Relaxed structures: P63/mmc Mg(10-10) on 4H SiC(10-10)

4 cells of Mg(10-10) on 2 of SiC(10-10), with [1-210] along [1-210]; the film is strained by −2.2% and −3.9% in the plane and +2.0% along its normal. The learned potential PET-MAD placed the film on the substrate, for up to three pairs of terminations. DFT then relaxed up to 6 Å on each side of the interface, with the rest of the substrate held and the rest of the film rigid, and the same atoms of each slab alone.

The interface (C56Mg40Si56), relaxed in r2SCAN+rVV10:
152
Lattice="6.1479 0 0 0 10.0628 0 0 0 44.8" pbc="T T F"
C 1.536 0.694 6.908
C 4.61 0.694 6.908
Si 1.536 2.399 6.97
Si 4.61 2.399 6.97
C 3.072 3.258 7.527
C 6.146 3.258 7.527
Si 3.072 9.985 7.517
Si 6.146 9.985 7.517
Si 3.072 5.066 7.823
Si 6.146 5.066 7.823
C 3.071 8.194 7.754
C 6.146 8.194 7.754
Si 1.535 7.62 8.489
Si 4.609 7.62 8.489
C 1.536 5.689 8.561
C 4.61 5.689 8.561
C 3.073 0.627 9.435
C 6.147 0.627 9.435
Si 0 2.467 9.47
Si 3.074 2.467 9.47
Si 1.536 0.002 10.305
Si 4.61 0.002 10.305
C 1.536 3.169 10.293
C 4.61 3.169 10.293
C 1.536 8.179 10.342
C 4.61 8.179 10.342
Si 1.537 5.047 10.365
Si 4.611 5.047 10.365
C 3.073 5.664 11.21
C 6.147 5.664 11.21
Si 0 7.579 11.204
Si 3.074 7.579 11.204
C 1.537 0.625 12.099
C 4.611 0.625 12.099
Si 1.537 2.516 12.099
Si 4.611 2.516 12.099
Si 0 0.001 12.987
Si 3.074 0.001 12.987
C 0 3.147 12.987
C 3.074 3.147 12.987
Si 0 5.033 12.987
Si 3.074 5.033 12.987
C 0 8.178 12.987
C 3.074 8.178 12.987
C 1.537 5.656 13.874
C 4.611 5.656 13.874
Si 1.537 7.548 13.874
Si 4.611 7.548 13.874
C 0 0.625 14.761
C 3.074 0.625 14.761
Si 0 2.516 14.761
Si 3.074 2.516 14.761
Si 1.537 0.001 15.649
Si 4.611 0.001 15.649
C 1.537 3.147 15.649
C 4.611 3.147 15.649
Si 1.537 5.033 15.649
Si 4.611 5.033 15.649
C 1.537 8.178 15.649
C 4.611 8.178 15.649
C 0 5.656 16.536
C 3.074 5.656 16.536
Si 0 7.548 16.536
Si 3.074 7.548 16.536
C 1.537 0.625 17.424
C 4.611 0.625 17.424
Si 1.537 2.516 17.424
Si 4.611 2.516 17.424
Si 0 0.001 18.311
Si 3.074 0.001 18.311
C 0 3.147 18.311
C 3.074 3.147 18.311
Si 0 5.033 18.311
Si 3.074 5.033 18.311
C 0 8.178 18.311
C 3.074 8.178 18.311
C 1.537 5.656 19.198
C 4.611 5.656 19.198
Si 1.537 7.548 19.198
Si 4.611 7.548 19.198
C 3.073 0.622 20.102
C 6.147 0.622 20.102
Si 3.073 2.513 20.094
Si 6.147 2.513 20.094
Si 1.536 0.004 21.001
Si 4.61 0.004 21.001
C 1.536 3.133 20.984
C 4.61 3.133 20.984
Si 1.536 5.02 20.961
Si 4.61 5.02 20.961
C 1.536 8.186 20.966
C 4.61 8.186 20.966
C 3.073 5.661 21.824
C 6.147 5.661 21.824
Si 3.073 7.54 21.82
Si 6.147 7.54 21.82
C 1.535 0.616 22.803
C 4.609 0.617 22.803
Si 1.536 2.505 22.778
Si 4.609 2.505 22.778
Si 3.072 5.033 23.592
Si 6.146 5.033 23.592
C 3.072 8.148 23.605
C 6.146 8.148 23.605
Si 3.072 0.011 23.727
Si 6.146 0.01 23.727
C 3.072 3.162 23.656
C 6.146 3.161 23.656
Si 1.535 7.43 24.415
Si 4.609 7.43 24.415
C 1.535 5.587 24.496
C 4.609 5.587 24.496
Mg 1.535 3.473 25.302
Mg 4.609 3.473 25.302
Mg 3.068 8.76 26.165
Mg 6.142 8.76 26.165
Mg 3.066 1.373 26.835
Mg 6.14 1.373 26.835
Mg 1.529 6.124 26.765
Mg 4.603 6.124 26.765
Mg 1.518 3.59 28.517
Mg 4.592 3.59 28.517
Mg 1.519 8.944 28.811
Mg 4.593 8.944 28.811
Mg 3.057 6.258 29.559
Mg 6.131 6.258 29.559
Mg 3.052 1.288 29.89
Mg 6.126 1.288 29.89
Mg 3.054 3.803 31.599
Mg 6.128 3.803 31.599
Mg 3.054 8.834 31.599
Mg 6.128 8.834 31.599
Mg 1.516 1.287 32.558
Mg 4.59 1.287 32.558
Mg 1.516 6.318 32.558
Mg 4.59 6.318 32.558
Mg 1.513 3.803 34.385
Mg 4.587 3.803 34.385
Mg 1.513 8.834 34.385
Mg 4.587 8.834 34.385
Mg 3.05 1.286 35.331
Mg 6.124 1.286 35.331
Mg 3.05 6.317 35.331
Mg 6.124 6.317 35.331
Mg 3.046 3.802 37.199
Mg 6.12 3.802 37.199
Mg 3.046 8.833 37.199
Mg 6.12 8.833 37.199
Mg 1.509 1.286 38.092
Mg 4.583 1.286 38.092
Mg 1.509 6.318 38.092
Mg 4.583 6.318 38.092

The strained slab of P63/mmc Mg(10-10) alone (Mg40), relaxed in r2SCAN+rVV10:
40
Lattice="6.1479 0 0 0 10.0628 0 0 0 25.6" pbc="T T F"
Mg 3.01 3.688 6.619
Mg 6.084 3.688 6.619
Mg 3.01 8.719 6.619
Mg 6.084 8.719 6.619
Mg 1.473 1.172 7.542
Mg 4.547 1.172 7.542
Mg 1.473 6.203 7.542
Mg 4.547 6.203 7.542
Mg 1.473 3.688 9.444
Mg 4.547 3.688 9.444
Mg 1.473 8.719 9.444
Mg 4.547 8.719 9.444
Mg 3.01 1.172 10.432
Mg 6.084 1.172 10.432
Mg 3.01 6.203 10.432
Mg 6.084 6.203 10.432
Mg 3.01 3.688 12.32
Mg 6.084 3.688 12.32
Mg 3.01 8.719 12.32
Mg 6.084 8.719 12.32
Mg 1.473 1.172 13.279
Mg 4.547 1.172 13.279
Mg 1.473 6.204 13.279
Mg 4.547 6.204 13.279
Mg 1.469 3.688 15.106
Mg 4.543 3.688 15.106
Mg 1.469 8.72 15.106
Mg 4.543 8.72 15.106
Mg 3.007 1.171 16.052
Mg 6.081 1.171 16.052
Mg 3.007 6.202 16.052
Mg 6.081 6.202 16.052
Mg 3.003 3.687 17.92
Mg 6.077 3.687 17.92
Mg 3.003 8.719 17.92
Mg 6.077 8.719 17.92
Mg 1.466 1.171 18.813
Mg 4.54 1.171 18.813
Mg 1.466 6.203 18.813
Mg 4.54 6.203 18.813
